Relaxed structures from a DFT study of an O vacancy near the interface of Al2O3 on Ge(001)

They can include metastable forms and reference structures, such as a clean host or a free molecule. Learned potentials proposed many of the starting structures, and made any amorphous part.

A periodic cell (Al52Ge96H4O89, charge +2), relaxed in r2SCAN:
241
Lattice="11.3521 0 0 0 11.3521 0 0.9681 0.4424 29.8057" pbc="T T T"
O 8.512 8.758 0.084
Ge 5.016 10.593 0.386
Ge 2.057 1.962 0.498
Ge 4.398 4.236 0.468
Ge 7.47 1.438 0.664
Ge 10.587 4.9 0.7
Ge 1.073 6.554 0.802
Ge 7.455 7.45 0.831
Ge 9.871 9.718 0.872
Ge 3.354 0.334 1.867
Ge 5.973 2.948 1.901
Ge 0.289 3.052 1.878
Ge 3.076 5.753 1.935
Ge 5.819 8.819 1.944
Ge 8.852 5.867 2.086
Ge 0.238 8.485 2.061
Ge 8.764 0.082 2.167
Ge 1.75 10.147 3.187
Ge 10.276 1.581 3.347
Ge 7.336 4.428 3.342
Ge 4.457 7.28 3.299
Ge 1.75 4.322 3.432
Ge 4.628 1.616 3.477
Ge 7.32 10.022 3.51
Ge 10.182 7.249 3.605
Ge 0.356 0.166 4.735
Ge 8.801 3 4.747
Ge 5.928 5.884 4.739
Ge 3.075 8.712 4.727
Ge 0.313 5.766 4.844
Ge 5.976 0.153 4.883
Ge 3.155 2.971 4.875
Ge 8.762 8.675 4.942
Ge 1.723 1.548 6.246
Ge 7.417 1.593 6.231
Ge 10.211 4.383 6.221
Ge 4.555 4.461 6.212
Ge 1.694 7.275 6.197
Ge 4.507 10.078 6.207
Ge 10.245 10.143 6.207
Ge 7.331 7.227 6.263
Ge 0.281 2.981 7.637
Ge 5.979 3.028 7.617
Ge 8.795 5.811 7.628
Ge 3.131 5.874 7.621
Ge 0.272 8.688 7.62
Ge 5.92 8.677 7.641
Ge 3.133 0.138 7.653
Ge 8.831 0.185 7.654
Ge 4.564 1.585 9.032
Ge 1.71 4.436 9.03
Ge 10.197 7.261 9.035
Ge 1.701 10.085 9.038
Ge 7.362 10.102 9.036
Ge 10.233 1.592 9.078
Ge 7.398 4.412 9.054
Ge 4.523 7.273 9.066
Ge 3.131 2.999 10.444
Ge 5.981 5.854 10.432
Ge 5.974 0.186 10.484
Ge 11.672 0.175 10.455
Ge 8.798 2.997 10.483
Ge 11.645 5.868 10.452
Ge 3.091 8.682 10.47
Ge 8.762 8.673 10.46
Ge 4.571 4.438 11.811
Ge 10.248 4.416 11.847
Ge 10.227 10.111 11.8
Ge 1.743 1.561 11.9
Ge 7.4 1.597 11.93
Ge 1.679 7.3 11.911
Ge 7.334 7.253 11.909
Ge 4.493 10.118 11.855
Ge 3.16 5.84 13.218
Ge 5.936 3.046 13.296
Ge 11.627 2.984 13.306
Ge 8.845 5.831 13.268
Ge 5.864 8.709 13.288
Ge 11.597 8.785 13.305
Ge 8.896 11.52 13.298
Ge 3.098 11.468 13.376
Ge 1.812 4.388 14.627
Ge 7.38 10.107 14.595
Ge 4.621 1.514 14.713
Ge 7.504 4.344 14.702
Ge 4.416 7.288 14.725
Ge 10.179 7.336 14.671
Ge 10.501 1.371 14.75
Ge 1.446 10.312 14.861
Ge 11.74 5.925 15.84
Ge 6.225 6.068 15.928
Ge 6.395 0.452 15.962
Ge 8.549 8.582 16.045
Ge 3.101 2.856 16.085
Ge 2.647 8.476 16.167
Ge 7.775 2.491 16.431
O 7.374 7.284 16.637
Ge 11.771 0.594 16.844
O 1.399 7.13 16.898
H 11.023 5.191 16.991
O 1.733 2.041 17.071
O 6.336 3.122 17.362
H 5.925 11.516 17.377
O 3.453 9.204 17.499
O 9.088 9.409 17.468
O 3.595 3.573 17.642
O 5.707 5.834 17.652
O 8.683 2.296 18.039
O 6.379 9.168 18.208
Al 5.224 4.224 18.385
Al 6.416 7.343 18.479
Al 1.852 3.177 18.585
Al 0.976 6.683 18.633
Al 4.673 9.206 18.71
O 1.682 5.053 18.854
Al 7.043 2.385 19.013
O 11.415 3.018 19.022
Al 8.238 9.322 19.014
O 5.782 1.236 19.191
O 7.938 7.486 19.349
O 10.692 6.119 19.356
O 1.393 8.062 19.527
Al 9.857 2.187 19.562
O 4.945 7.677 19.55
O 6.608 3.945 19.686
O 4.377 4.755 19.822
O 9.983 8.893 19.997
O 4.407 10.404 19.97
Al 11.221 4.517 20.102
Al 9.48 7.191 20.119
O 7.687 10.621 20.064
Al 5.997 11.274 20.231
O 2.479 3.019 20.257
O 8.107 1.874 20.366
Al 2.745 4.906 20.387
Al 11.678 8.937 20.547
O 10.249 0.658 20.558
O 9.78 3.698 20.724
O 1.287 10.468 20.947
Al 5.653 4.402 21.126
O 3.121 6.452 21.249
Al 3.089 10.427 21.181
O 1.047 5.051 21.323
Al 4.62 7.475 21.305
Al 8.496 11.633 21.394
O 5.788 6.112 21.61
Al 11.572 0.426 21.701
Al 8.434 3.073 21.662
O 8.932 6.857 21.783
Al 2.73 2.367 21.895
O 11.503 7.701 21.912
O 3.451 0.634 22.033
O 3.54 8.93 22.037
O 6.289 11.547 21.981
O 4.577 3.292 22.06
Al 1.586 6.6 22.06
O 6.327 8.474 22.078
O 0.968 1.873 22.319
O 7.277 4.181 22.331
Al 7.179 6.939 22.263
O 8.822 1.622 22.608
O 8.494 10.306 22.705
Al 10.167 7.163 23.041
Al 4.932 0.598 23.071
Al 6.775 9.813 23.15
O 11.222 10.892 23.203
O 2.578 3.239 23.5
O 1.894 6.606 23.717
Al 4.307 3.457 23.817
Al 3.862 9.043 23.799
O 5.126 10.355 23.838
O 7.463 6.43 23.927
Al 9.731 10.246 24.038
Al 0.899 2.675 24.07
Al 7.136 4.574 24.094
O 10.467 5.8 24.173
O 9.983 8.452 24.197
O 4.836 1.822 24.319
Al 8.863 1.822 24.328
O 10.296 2.886 24.411
O 4.524 7.589 24.363
O 5.33 4.773 24.504
O 7.374 2.759 24.579
O 2.583 10.001 24.64
Al 1.035 10.899 24.591
Al 0.824 5.897 24.777
O 7.151 9.098 24.855
O 9.003 11.559 25.038
O 1.315 1.22 25.067
O 0.857 4.207 25.205
Al 9.978 4.399 25.38
Al 4.919 6.326 25.438
Al 7.675 7.439 25.376
O 11.197 10.054 25.607
O 8.194 4.714 25.651
Al 10.726 8.243 25.98
Al 5.175 1.468 26.071
O 12.015 6.964 26.172
O 6.571 11.72 26.207
Al 7.312 3.257 26.338
Al 6.432 9.958 26.297
O 9.061 7.626 26.431
Al 3.241 10.137 26.378
O 3.724 0.566 26.457
O 6.366 6.851 26.46
O 2.768 3.082 26.658
O 3.778 5.866 26.705
Al 2.13 1.428 26.786
O 5.655 2.994 26.814
Al 8.379 11.676 26.782
O 8.512 2.15 26.916
O 4.88 9.581 26.948
Al 0.92 3.821 26.987
O 2.765 8.49 26.955
O 10.457 4.049 27.051
O 1.691 10.953 27.229
Al 2.158 6.82 27.28
O 7.918 9.947 27.348
O 11.938 2.152 27.508
Al 11.258 10.571 27.466
Al 3.489 4.333 27.602
O 9.975 11.741 27.61
O 10.722 8.899 27.687
Al 10.14 2.277 27.777
O 1.795 5.075 27.874
Al 8.99 8.656 27.972
Al 6.414 6.807 28.272
Al 3.898 8.601 28.428
H 5.532 10.558 28.838
O 6.241 5.17 28.856
O 8.015 7.436 28.908
O 2.627 1.348 28.965
O 2.571 7.318 28.972
Al 2.143 11.026 29
H 10.961 5.086 29.134
O 5.272 7.784 29.058
O 11.778 10.801 29.316
O 9.608 2.625 29.435
O 3.967 3.762 29.357
O 3.312 9.909 29.449
O 7.318 0.765 29.627

A periodic cell (Al52Ge96H4O89, charge +1, net moment 1 μB), relaxed in r2SCAN:
241
Lattice="11.3521 0 0 0 11.3521 0 0.9681 0.4424 29.8057" pbc="T T T"
O 8.509 8.763 0.076
Ge 5.008 10.6 0.393
Ge 2.049 1.964 0.503
Ge 4.392 4.243 0.475
Ge 7.465 1.443 0.668
Ge 10.58 4.908 0.709
Ge 1.067 6.561 0.804
Ge 7.449 7.458 0.83
Ge 9.866 9.724 0.873
Ge 3.346 0.34 1.877
Ge 5.966 2.954 1.907
Ge 0.278 3.056 1.884
Ge 3.066 5.757 1.944
Ge 5.811 8.824 1.949
Ge 8.84 5.874 2.092
Ge 0.228 8.491 2.067
Ge 8.755 0.087 2.171
Ge 1.737 10.153 3.199
Ge 4.446 7.287 3.309
Ge 10.261 1.588 3.359
Ge 1.737 4.327 3.441
Ge 7.322 4.437 3.352
Ge 4.618 1.624 3.486
Ge 7.31 10.029 3.517
Ge 10.17 7.256 3.612
Ge 0.34 0.173 4.747
Ge 3.062 8.716 4.74
Ge 8.782 3.007 4.761
Ge 5.913 5.889 4.752
Ge 5.962 0.159 4.892
Ge 3.14 2.977 4.885
Ge 0.298 5.772 4.854
Ge 8.749 8.681 4.952
Ge 7.394 1.601 6.249
Ge 10.192 4.393 6.235
Ge 4.536 4.469 6.226
Ge 1.675 7.282 6.214
Ge 4.49 10.088 6.221
Ge 10.227 10.152 6.221
Ge 1.704 1.556 6.258
Ge 7.315 7.236 6.276
Ge 0.258 2.989 7.65
Ge 5.951 3.033 7.638
Ge 8.775 5.822 7.645
Ge 3.108 5.876 7.639
Ge 0.251 8.696 7.637
Ge 3.109 0.144 7.666
Ge 8.812 0.194 7.669
Ge 5.904 8.687 7.655
Ge 4.525 1.595 9.057
Ge 10.21 1.602 9.096
Ge 1.68 4.441 9.051
Ge 7.376 4.418 9.068
Ge 4.5 7.284 9.076
Ge 10.172 7.275 9.057
Ge 1.676 10.098 9.059
Ge 7.344 10.114 9.055
Ge 5.955 5.864 10.439
Ge 5.949 0.198 10.496
Ge 11.645 0.185 10.477
Ge 3.074 2.989 10.477
Ge 8.774 3.007 10.502
Ge 11.616 5.876 10.475
Ge 3.068 8.689 10.482
Ge 8.747 8.691 10.488
Ge 4.53 4.447 11.805
Ge 10.196 10.143 11.84
Ge 7.376 1.599 11.944
Ge 10.224 4.422 11.877
Ge 1.646 7.32 11.93
Ge 7.307 7.267 11.917
Ge 4.464 10.132 11.866
Ge 1.671 1.576 11.964
Ge 3.125 5.842 13.221
Ge 8.884 0.209 13.334
Ge 5.907 3.067 13.281
Ge 8.801 5.833 13.275
Ge 5.838 8.718 13.292
Ge 11.587 8.816 13.335
Ge 11.532 2.965 13.381
Ge 3.065 11.464 13.398
Ge 1.773 4.388 14.626
Ge 7.345 10.131 14.588
Ge 4.609 1.527 14.695
Ge 7.461 4.347 14.714
Ge 4.392 7.287 14.725
Ge 10.153 7.343 14.661
Ge 1.446 10.312 14.928
Ge 10.211 1.575 14.956
Ge 11.721 5.94 15.839
Ge 6.198 6.073 15.908
Ge 6.4 0.507 15.951
Ge 8.526 8.597 16.026
Ge 3.094 2.86 16.068
Ge 2.659 8.478 16.153
Ge 7.921 2.46 16.364
O 7.348 7.296 16.626
Ge 11.763 0.562 16.824
O 1.397 7.135 16.894
H 11.007 5.215 16.999
O 1.744 2.041 17.059
O 6.423 3.115 17.349
H 5.904 11.529 17.346
O 3.475 9.186 17.496
O 9.087 9.402 17.458
O 3.626 3.557 17.626
O 5.71 5.824 17.642
O 8.737 2.277 18.042
O 6.399 9.172 18.214
Al 5.27 4.194 18.357
Al 6.43 7.331 18.452
Al 1.876 3.16 18.567
Al 0.998 6.672 18.621
Al 4.692 9.204 18.703
O 1.71 5.045 18.84
Al 7.086 2.38 18.969
O 11.446 3.013 19.026
Al 8.223 9.319 18.99
O 5.802 1.255 19.204
O 7.948 7.478 19.338
O 10.712 6.111 19.354
Al 9.887 2.174 19.539
O 4.965 7.673 19.54
O 1.423 8.034 19.541
O 6.655 3.933 19.686
O 4.412 4.732 19.8
O 10.008 8.882 19.992
O 4.426 10.402 19.965
Al 11.241 4.507 20.094
Al 9.493 7.187 20.1
O 7.701 10.613 20.063
O 2.505 3.008 20.245
Al 6.015 11.283 20.226
O 8.131 1.851 20.349
Al 2.778 4.894 20.362
Al 11.699 8.921 20.541
O 10.277 0.644 20.555
O 9.798 3.688 20.713
O 1.308 10.453 20.946
Al 5.677 4.39 21.104
O 3.151 6.431 21.242
Al 3.109 10.417 21.172
O 1.073 5.037 21.311
Al 4.643 7.463 21.289
Al 8.541 11.627 21.367
Al 8.439 3.064 21.629
O 5.81 6.101 21.6
Al 11.598 0.414 21.694
O 8.95 6.855 21.772
Al 2.748 2.364 21.884
O 11.53 7.692 21.918
O 3.459 0.625 22.031
Al 1.611 6.584 22.045
O 3.558 8.919 22.032
O 6.286 11.517 21.989
O 4.595 3.289 22.052
O 6.339 8.466 22.074
O 0.987 1.864 22.315
O 7.297 4.17 22.327
Al 7.198 6.933 22.251
O 8.833 1.618 22.59
O 8.513 10.303 22.69
Al 10.185 7.159 23.029
Al 4.933 0.584 23.073
Al 6.783 9.823 23.125
O 11.236 10.887 23.2
O 2.594 3.231 23.496
O 1.918 6.583 23.706
Al 4.324 3.453 23.805
Al 3.873 9.032 23.794
O 5.131 10.345 23.848
O 7.476 6.425 23.919
Al 9.74 10.241 24.025
Al 0.915 2.668 24.062
Al 7.151 4.567 24.083
O 10.48 5.796 24.165
O 9.996 8.448 24.189
O 4.845 1.816 24.314
Al 8.874 1.816 24.306
O 10.309 2.877 24.404
O 4.531 7.582 24.371
O 5.344 4.766 24.501
O 7.386 2.749 24.572
O 2.591 9.993 24.637
Al 1.045 10.894 24.589
Al 0.838 5.89 24.767
O 7.163 9.098 24.84
O 9.014 11.556 25.027
O 1.326 1.215 25.067
O 0.866 4.201 25.2
Al 9.991 4.391 25.368
Al 4.929 6.316 25.437
Al 7.682 7.439 25.363
O 8.207 4.705 25.641
O 11.208 10.049 25.605
Al 10.732 8.239 25.971
Al 5.184 1.464 26.065
O 12.025 6.963 26.159
O 6.579 11.716 26.196
Al 7.323 3.248 26.327
Al 6.438 9.954 26.281
O 9.066 7.623 26.423
Al 3.25 10.134 26.374
O 3.731 0.564 26.456
O 6.377 6.844 26.455
O 2.771 3.08 26.664
O 3.785 5.862 26.707
Al 2.137 1.424 26.789
O 5.668 2.988 26.807
Al 8.387 11.672 26.77
O 8.516 2.143 26.919
O 4.888 9.578 26.942
Al 0.923 3.816 26.983
O 10.462 4.043 27.043
O 2.77 8.489 26.953
O 1.699 10.95 27.23
Al 2.162 6.819 27.278
O 7.923 9.943 27.336
O 11.941 2.148 27.509
Al 11.265 10.565 27.463
Al 3.487 4.334 27.608
O 9.981 11.735 27.602
O 10.727 8.892 27.682
Al 10.143 2.272 27.776
O 1.793 5.076 27.867
Al 8.993 8.653 27.965
Al 6.418 6.804 28.268
Al 3.901 8.598 28.427
H 5.531 10.567 28.843
O 6.238 5.171 28.86
O 8.016 7.437 28.903
O 2.629 1.346 28.967
O 2.57 7.316 28.971
Al 2.145 11.024 29.003
H 10.962 5.096 29.139
O 5.275 7.781 29.051
O 11.779 10.797 29.314
O 9.609 2.62 29.433
O 3.961 3.766 29.358
O 3.315 9.906 29.446
O 7.312 0.771 29.631

A periodic cell (Al52Ge96H4O89, charge +2), relaxed in r2SCAN:
241
Lattice="11.3521 0 0 0 11.3521 0 0.9681 0.4424 29.8057" pbc="T T T"
O 8.511 8.744 0.091
Ge 5.024 10.583 0.399
Ge 2.058 1.958 0.494
Ge 4.397 4.224 0.476
Ge 7.466 1.429 0.669
Ge 10.589 4.887 0.709
Ge 1.074 6.541 0.807
Ge 7.452 7.436 0.85
Ge 9.873 9.709 0.882
Ge 3.353 0.324 1.865
Ge 5.97 2.932 1.905
Ge 0.29 3.036 1.882
Ge 3.076 5.739 1.941
Ge 5.821 8.81 1.959
Ge 8.852 5.85 2.093
Ge 0.238 8.47 2.062
Ge 8.762 0.071 2.17
Ge 1.752 10.128 3.187
Ge 7.337 4.409 3.345
Ge 4.458 7.263 3.307
Ge 10.282 1.559 3.352
Ge 1.752 4.303 3.436
Ge 4.628 1.598 3.48
Ge 7.326 10.009 3.519
Ge 10.185 7.231 3.608
Ge 0.36 0.139 4.739
Ge 8.803 2.977 4.743
Ge 5.93 5.862 4.741
Ge 3.074 8.693 4.728
Ge 0.314 5.746 4.844
Ge 5.975 0.135 4.885
Ge 3.156 2.95 4.877
Ge 8.765 8.654 4.946
Ge 1.731 1.518 6.246
Ge 7.423 1.571 6.229
Ge 4.558 4.438 6.215
Ge 10.213 4.356 6.218
Ge 1.695 7.252 6.199
Ge 4.506 10.057 6.206
Ge 10.251 10.114 6.215
Ge 7.335 7.203 6.264
Ge 0.281 2.946 7.624
Ge 5.99 3.005 7.612
Ge 3.13 5.849 7.618
Ge 8.795 5.78 7.625
Ge 0.273 8.651 7.627
Ge 5.919 8.653 7.631
Ge 3.142 0.113 7.658
Ge 8.834 0.161 7.65
Ge 4.585 1.564 9.034
Ge 1.709 4.395 9.012
Ge 10.197 7.211 9.042
Ge 1.7 10.06 9.035
Ge 7.361 10.076 9.025
Ge 10.238 1.563 9.077
Ge 7.402 4.385 9.06
Ge 4.527 7.25 9.059
Ge 3.141 2.975 10.422
Ge 5.976 5.829 10.427
Ge 8.752 8.634 10.435
Ge 11.674 11.495 10.448
Ge 6 0.167 10.488
Ge 8.806 2.969 10.483
Ge 11.637 5.79 10.453
Ge 3.092 8.652 10.456
Ge 4.565 4.416 11.808
Ge 4.498 10.099 11.835
Ge 10.209 10.067 11.771
Ge 1.754 1.553 11.871
Ge 10.261 4.335 11.895
Ge 1.686 7.23 11.868
Ge 7.335 7.222 11.903
Ge 7.444 1.563 11.952
Ge 3.147 5.811 13.228
Ge 11.6 8.706 13.212
Ge 11.626 2.845 13.346
Ge 5.941 3.022 13.266
Ge 8.847 5.802 13.262
Ge 5.857 8.691 13.265
Ge 3.088 11.442 13.338
Ge 8.969 11.488 13.322
Ge 1.772 4.352 14.614
Ge 7.379 10.1 14.554
Ge 4.607 1.51 14.679
Ge 7.455 4.366 14.689
Ge 4.352 7.337 14.719
Ge 10.172 7.329 14.651
Ge 1.285 10.361 14.708
Ge 10.708 1.098 14.894
Ge 11.705 5.902 15.837
Ge 6.387 0.454 15.912
Ge 6.168 6.112 15.906
Ge 8.53 8.584 16.022
Ge 3.135 2.892 16.067
Ge 2.542 8.581 16.143
Ge 7.701 2.519 16.393
O 7.352 7.289 16.651
O 1.349 7.104 16.927
H 10.96 5.173 16.982
O 1.915 1.985 17.137
O 6.292 3.192 17.341
H 5.922 11.504 17.323
Ge 11.727 0.897 17.409
O 3.355 9.24 17.514
O 9.009 9.441 17.463
O 3.541 3.7 17.633
O 5.635 5.89 17.643
O 8.622 2.29 18
O 6.277 9.2 18.144
Al 5.174 4.282 18.362
Al 6.361 7.37 18.454
Al 1.891 3.133 18.594
Al 0.903 6.721 18.629
O 11.433 2.371 18.675
Al 4.588 9.236 18.708
Al 8.009 9.425 18.9
Al 7.013 2.471 18.986
O 1.392 4.942 18.983
O 5.704 1.374 19.17
O 10.616 6.24 19.402
O 7.863 7.614 19.363
Al 9.816 2.074 19.5
O 6.577 4.039 19.65
O 4.916 7.724 19.565
O 1.425 8.006 19.605
O 4.291 4.751 19.815
O 4.37 10.459 19.964
O 7.578 10.696 20.018
Al 9.416 7.364 20.114
O 10.046 8.978 20.051
Al 11.236 4.772 20.227
Al 5.91 11.408 20.197
O 8.099 1.966 20.34
O 2.376 3.037 20.313
Al 2.701 4.903 20.496
O 10.158 0.612 20.578
O 9.967 3.622 20.58
Al 11.712 8.95 20.588
O 1.287 10.5 20.959
Al 5.613 4.421 21.086
Al 3.078 10.455 21.202
O 3.157 6.45 21.309
Al 4.649 7.496 21.326
Al 8.347 0.321 21.424
O 1.046 5.15 21.468
Al 8.549 3.119 21.627
O 5.799 6.105 21.583
Al 11.5 0.418 21.703
O 8.954 6.901 21.773
O 6.311 0.421 21.894
Al 2.678 2.333 21.93
O 3.463 0.657 22.041
O 11.561 7.776 22.01
O 3.525 8.943 22.042
O 4.585 3.327 22.061
O 6.326 8.437 22.097
Al 1.656 6.712 22.152
O 0.931 1.851 22.34
O 7.427 4.256 22.306
Al 7.201 6.896 22.254
O 8.848 1.662 22.591
O 8.41 10.332 22.735
Al 4.988 0.656 23.039
Al 10.177 7.207 23.053
Al 6.782 9.7 23.243
O 11.195 10.883 23.212
O 2.567 3.24 23.498
Al 4.305 3.476 23.818
O 1.972 6.64 23.805
Al 3.874 9.078 23.802
O 5.166 10.383 23.75
O 7.479 6.444 23.929
Al 9.703 10.265 24.042
Al 0.882 2.679 24.091
Al 7.164 4.584 24.074
O 10.49 5.83 24.16
O 9.929 8.475 24.217
O 4.837 1.841 24.317
Al 8.858 1.846 24.32
O 10.293 2.911 24.399
O 4.566 7.633 24.362
O 5.344 4.795 24.477
O 7.366 2.779 24.563
O 2.595 10.029 24.638
Al 1.025 10.907 24.597
Al 0.839 5.917 24.793
O 7.138 9.071 24.919
O 8.996 11.584 25.035
O 1.303 1.227 25.078
O 0.848 4.222 25.208
Al 9.994 4.42 25.38
Al 4.92 6.344 25.43
Al 7.689 7.407 25.41
O 8.208 4.729 25.638
O 11.197 10.057 25.615
Al 10.716 8.258 26.002
Al 5.175 1.476 26.07
O 11.996 6.973 26.189
O 6.569 11.719 26.214
Al 7.311 3.277 26.328
Al 6.44 9.959 26.357
Al 3.232 10.15 26.392
O 3.723 0.576 26.456
O 6.367 6.827 26.471
O 9.066 7.62 26.464
O 2.765 3.095 26.654
O 3.77 5.873 26.686
Al 2.133 1.439 26.81
O 5.656 3.007 26.799
Al 8.379 11.693 26.787
O 8.513 2.168 26.898
O 4.869 9.586 26.947
Al 0.919 3.832 26.995
O 2.755 8.498 26.953
O 10.457 4.061 27.051
O 1.689 10.962 27.235
Al 2.152 6.83 27.285
O 7.933 9.96 27.372
O 11.935 2.167 27.516
Al 11.256 10.585 27.478
Al 3.49 4.345 27.602
O 9.976 11.76 27.603
O 10.721 8.916 27.701
Al 10.136 2.292 27.781
O 1.797 5.086 27.872
Al 8.995 8.66 28.009
Al 6.411 6.798 28.285
Al 3.885 8.599 28.435
O 2.627 1.351 28.948
O 6.235 5.161 28.859
O 8.006 7.433 28.92
H 5.537 10.54 28.856
O 2.566 7.322 28.973
O 5.266 7.785 29.047
Al 2.136 11.031 29.011
H 10.967 5.078 29.141
O 3.964 3.761 29.349
O 11.771 10.812 29.323
O 9.592 2.63 29.431
O 3.306 9.913 29.446
O 7.321 0.755 29.62
